Relaxed structures: Pm-3m BaNbO3(110) on Pnnm CaBr2(010)

6 cells of BaNbO3(110) on 5 of CaBr2(010), with [001] along [101]; the film is strained by +4.4% and −3.5% in the plane and −0.5% along its normal. The learned potential PET-MAD placed the film on the substrate, for up to three pairs of terminations. DFT then relaxed up to 6 Å on each side of the interface, with the rest of the substrate held and the rest of the film rigid, and the same atoms of each slab alone.

The interface (24 Ba, 60 Br, 30 Ca, 24 Nb and 72 O atoms), relaxed in r2SCAN+rVV10:
210
Lattice="4.3331 6.5956 0 -12.9992 13.1911 0 0 0 46.08" pbc="T T F"
Br -4.327 4.556 7.127
Br 0.006 4.556 7.127
Br -8.66 11.151 7.127
Br -4.327 11.151 7.127
Br -8.66 17.747 7.127
Ca -2.162 3.348 8.438
Ca 2.171 3.348 8.438
Ca -6.495 9.943 8.438
Ca -2.162 9.943 8.438
Ca -6.495 16.539 8.438
Br 0.004 1.597 9.401
Br -4.329 8.193 9.401
Br 0.004 8.193 9.401
Br -8.662 14.788 9.401
Br -4.329 14.788 9.401
Br -2.165 4.977 10.767
Br 2.168 4.977 10.767
Br -10.831 11.573 10.767
Br -6.498 11.573 10.767
Br -2.165 11.573 10.767
Ca -4.332 6.592 11.794
Ca 0.001 6.592 11.794
Ca -8.665 13.187 11.794
Ca -4.332 13.187 11.794
Ca -8.665 19.783 11.794
Br -6.5 8.081 12.986
Br -2.167 8.081 12.986
Br 2.167 8.081 12.986
Br -10.833 14.676 12.986
Br -6.5 14.676 12.986
Br -4.333 4.783 14.035
Br 0 4.783 14.035
Br -8.666 11.379 14.035
Br -4.333 11.379 14.035
Br -8.666 17.974 14.035
Ca -2.167 3.298 15.235
Ca 2.167 3.298 15.235
Ca -6.5 9.893 15.235
Ca -2.167 9.893 15.235
Ca -6.5 16.489 15.235
Br 0 1.813 16.434
Br -4.333 8.408 16.434
Br 0 8.408 16.434
Br -8.666 15.004 16.434
Br -4.333 15.004 16.434
Br -2.167 5.11 17.483
Br 2.167 5.11 17.483
Br -10.833 11.706 17.483
Br -6.5 11.706 17.483
Br -2.167 11.706 17.483
Ca 0 0 18.683
Ca -4.333 6.596 18.683
Ca 0 6.596 18.683
Ca -8.666 13.191 18.683
Ca -4.333 13.191 18.683
Br -6.5 8.081 19.882
Br -2.167 8.081 19.882
Br 2.167 8.081 19.882
Br -10.833 14.676 19.882
Br -6.5 14.676 19.882
Br -4.333 4.783 20.931
Br 0 4.783 20.931
Br -8.666 11.379 20.931
Br -4.333 11.379 20.931
Br -8.666 17.974 20.931
Ca -2.183 9.921 22.052
Ca -10.844 16.422 22.112
Ca -6.499 16.427 22.063
Ca -2.154 3.353 22.201
Ca -6.534 9.789 22.3
Br -4.216 8.139 22.933
Br -4.463 14.707 22.919
Br -0.004 1.564 23.117
Br 0.008 8.425 23.31
Br -8.712 15.092 23.484
Br -6.449 11.947 24.255
Br -10.537 11.48 24.366
Br -2.308 11.406 24.512
Br -2.207 5.155 24.605
Br 1.89 4.679 24.651
Ca -8.661 19.234 25.092
Ca -4.662 6.659 25.309
Ca -4.252 13.299 25.532
Ca 0.072 6.742 25.609
Br -6.636 8.682 25.562
Ca -8.533 13.079 25.781
Br 2.752 7.967 26.457
Br -6.453 15.076 26.678
Br -3.257 8.604 26.868
Br -11.104 13.892 26.937
O -0.562 6.906 27.655
O -8.442 12.123 27.731
O -3.769 13.369 27.709
O -5.801 10.49 27.949
O -8.823 17.089 27.905
O -3.096 3.771 27.974
Ba -8.198 9.553 28.643
Ba -1.054 9.574 29.04
Nb -2.582 12.848 29.044
Nb -1.932 2.972 29.12
O -0.548 4.451 29.147
Ba -3.253 6.191 29.096
O -5.712 7.847 29.134
Nb -4.747 9.597 29.12
O -10.696 11.123 29.115
Ba -6.103 12.812 29.094
Nb -7.701 16.237 29.1
Ba 1.843 3.033 29.154
Nb 0.299 6.242 29.162
Ba 3.891 6.23 29.188
Nb -9.562 12.721 29.219
O -8.645 14.49 29.18
O 1.554 7.796 29.342
O -3.363 11.043 29.257
O -6.201 15.256 30.441
O -0.393 2.043 30.503
O -3.31 8.583 30.507
O -10.931 13.578 30.5
O 1.718 5.324 30.608
O -5.834 10.305 30.633
O -8.398 11.965 30.55
O -1.091 11.957 30.564
O -3.657 13.583 30.626
O -8.718 16.925 30.613
O -2.919 3.724 30.651
O -0.801 6.955 30.664
Nb -4.967 14.45 31.942
Nb 0.806 1.242 31.972
O 1.894 2.882 31.99
Ba -0.633 4.51 32.024
Nb -4.264 4.553 32.007
Nb 2.956 4.554 32.036
O -3.177 6.197 32.025
O 4.031 6.21 32.002
Ba -5.701 7.823 31.977
Nb -2.094 7.836 31.99
Ba 1.524 7.836 32.043
O -8.238 9.503 31.985
O -1.017 9.495 31.968
Ba -10.729 11.101 32.008
Nb -7.116 11.118 32.036
Ba -3.504 11.139 31.997
O -6.082 12.813 31.974
Ba -8.565 14.446 32.025
O -0.479 2.079 33.433
O -3.008 3.731 33.434
O 1.688 5.377 33.433
O -0.841 7.028 33.434
O -3.367 8.675 33.433
O -5.897 10.326 33.434
O -8.423 11.973 33.433
O -1.201 11.973 33.433
O -10.952 13.624 33.434
O -3.73 13.624 33.434
O -6.256 15.27 33.433
O -8.785 16.922 33.434
Nb -1.745 2.904 34.88
O -0.655 4.55 34.887
Ba -3.155 6.185 34.878
Nb 0.421 6.202 34.88
O -5.71 7.848 34.887
O 1.511 7.848 34.887
Ba -8.21 9.483 34.878
Nb -4.634 9.5 34.88
Ba -0.989 9.483 34.878
O -10.766 11.146 34.887
O -3.544 11.146 34.887
Nb -9.689 12.797 34.88
Ba -6.044 12.78 34.878
Nb -2.467 12.797 34.88
O -8.599 14.444 34.887
Ba -11.099 16.078 34.878
Nb -7.523 16.095 34.88
Ba -8.933 19.376 34.878
O -0.431 2.046 36.229
O 1.736 5.344 36.229
O -3.319 8.642 36.229
O -8.374 11.94 36.229
O -1.153 11.94 36.229
O -6.208 15.237 36.229
O -2.962 3.705 36.343
O -0.796 7.003 36.343
O -5.851 10.301 36.343
O -10.906 13.598 36.343
O -3.685 13.598 36.343
O -8.74 16.896 36.343
Nb 0.568 1.405 37.79
Nb -4.487 4.702 37.79
Nb 2.735 4.702 37.79
O -3.123 6.163 37.775
Nb -2.32 8 37.79
O -8.178 9.461 37.775
O -0.956 9.461 37.775
Nb -7.376 11.298 37.79
O -6.011 12.758 37.775
Nb -5.209 14.596 37.79
O -11.067 16.056 37.775
O -8.9 19.354 37.775
Ba -0.793 4.648 37.867
Ba -5.849 7.946 37.867
Ba 1.373 7.946 37.867
Ba -10.904 11.244 37.867
Ba -3.682 11.244 37.867
Ba -8.737 14.542 37.867
O -0.591 2.164 38.962
O 1.575 5.462 38.962
O -3.48 8.76 38.962
O -8.535 12.057 38.962
O -1.314 12.057 38.962
O -6.369 15.355 38.962

The strained slab of Pm-3m BaNbO3(110) alone (24 Ba, 24 Nb and 72 O atoms), relaxed in r2SCAN+rVV10:
120
Lattice="4.3331 6.5956 0 -12.9992 13.1911 0 0 0 25.6" pbc="T T F"
O -3.139 3.714 7.292
O -0.971 7.011 7.292
O -6.027 10.309 7.291
O -11.082 13.607 7.291
O -3.86 13.607 7.29
O -8.913 16.903 7.29
Ba 1.721 2.899 8.38
Ba -3.337 6.199 8.378
Ba 3.887 6.197 8.38
Ba -8.392 9.496 8.378
Ba -1.171 9.497 8.378
Ba -6.225 12.795 8.378
Nb -2.692 12.844 8.449
Nb -7.746 16.141 8.45
Nb -1.97 2.951 8.452
O -0.57 4.39 8.47
Nb 0.197 6.248 8.452
O -5.628 7.69 8.472
O 1.597 7.688 8.469
Nb -4.86 9.547 8.45
O -10.684 10.988 8.473
O -3.462 10.987 8.472
Nb -9.914 12.844 8.45
O -8.518 14.285 8.473
O -0.424 1.94 9.904
O 1.742 5.238 9.904
O -3.312 8.536 9.904
O -8.367 11.833 9.904
O -1.145 11.833 9.904
O -6.201 15.131 9.904
O -2.947 3.584 10.026
O -0.781 6.882 10.026
O -5.837 10.18 10.026
O -10.892 13.478 10.026
O -3.67 13.478 10.026
O -8.726 16.776 10.026
Nb -4.285 4.458 11.348
O -3.192 6.1 11.342
Nb -2.119 7.756 11.347
O -8.248 9.398 11.342
O -1.026 9.398 11.342
Nb -7.174 11.053 11.347
O -6.081 12.696 11.342
Nb -12.229 14.351 11.347
Nb -5.007 14.351 11.347
O -11.137 15.994 11.342
Nb -10.062 17.649 11.347
O -8.97 19.292 11.342
Ba -0.639 4.434 11.359
Ba -5.695 7.732 11.358
Ba 1.528 7.732 11.359
Ba -10.75 11.03 11.358
Ba -3.528 11.03 11.358
Ba -8.583 14.328 11.358
O -0.5 1.987 12.796
O -3.03 3.639 12.798
O 1.666 5.285 12.796
O -0.863 6.936 12.798
O -3.389 8.583 12.796
O -5.918 10.234 12.798
O -8.444 11.881 12.796
O -1.223 11.881 12.796
O -10.974 13.532 12.798
O -3.752 13.532 12.798
O -6.278 15.178 12.796
O -8.807 16.83 12.798
Nb -1.767 2.812 14.243
O -0.677 4.458 14.25
Ba -3.177 6.093 14.241
Nb 0.399 6.11 14.243
O -5.732 7.756 14.25
O 1.49 7.756 14.25
Ba -8.232 9.391 14.241
Nb -4.656 9.408 14.243
Ba -1.01 9.391 14.241
O -10.787 11.054 14.25
O -3.566 11.054 14.25
Nb -9.711 12.705 14.243
Ba -6.066 12.688 14.241
Nb -2.489 12.705 14.243
O -8.621 14.352 14.25
Ba -11.121 15.986 14.241
Nb -7.545 16.003 14.243
Ba -8.954 19.284 14.241
O -0.452 1.954 15.592
O 1.714 5.252 15.592
O -3.341 8.55 15.592
O -8.396 11.848 15.592
O -1.174 11.848 15.592
O -6.23 15.145 15.592
O -2.984 3.613 15.706
O -0.818 6.911 15.706
O -5.873 10.209 15.706
O -10.928 13.506 15.706
O -3.706 13.506 15.706
O -8.762 16.804 15.706
O -3.144 6.071 17.138
O -8.2 9.369 17.138
O -0.978 9.369 17.138
O -6.033 12.666 17.138
O -11.088 15.964 17.138
O -8.922 19.262 17.138
Nb 0.547 1.313 17.154
Nb -4.509 4.61 17.154
Ba -0.815 4.556 17.23
Nb 2.713 4.611 17.154
Ba -5.87 7.854 17.23
Nb -2.342 7.908 17.154
Ba 1.351 7.854 17.23
Ba -10.926 11.152 17.23
Nb -7.397 11.206 17.154
Ba -3.704 11.152 17.23
Ba -8.759 14.45 17.23
Nb -5.231 14.504 17.154
O -0.613 2.072 18.326
O 1.553 5.37 18.326
O -3.502 8.668 18.326
O -8.557 11.965 18.326
O -1.335 11.965 18.326
O -6.391 15.263 18.326
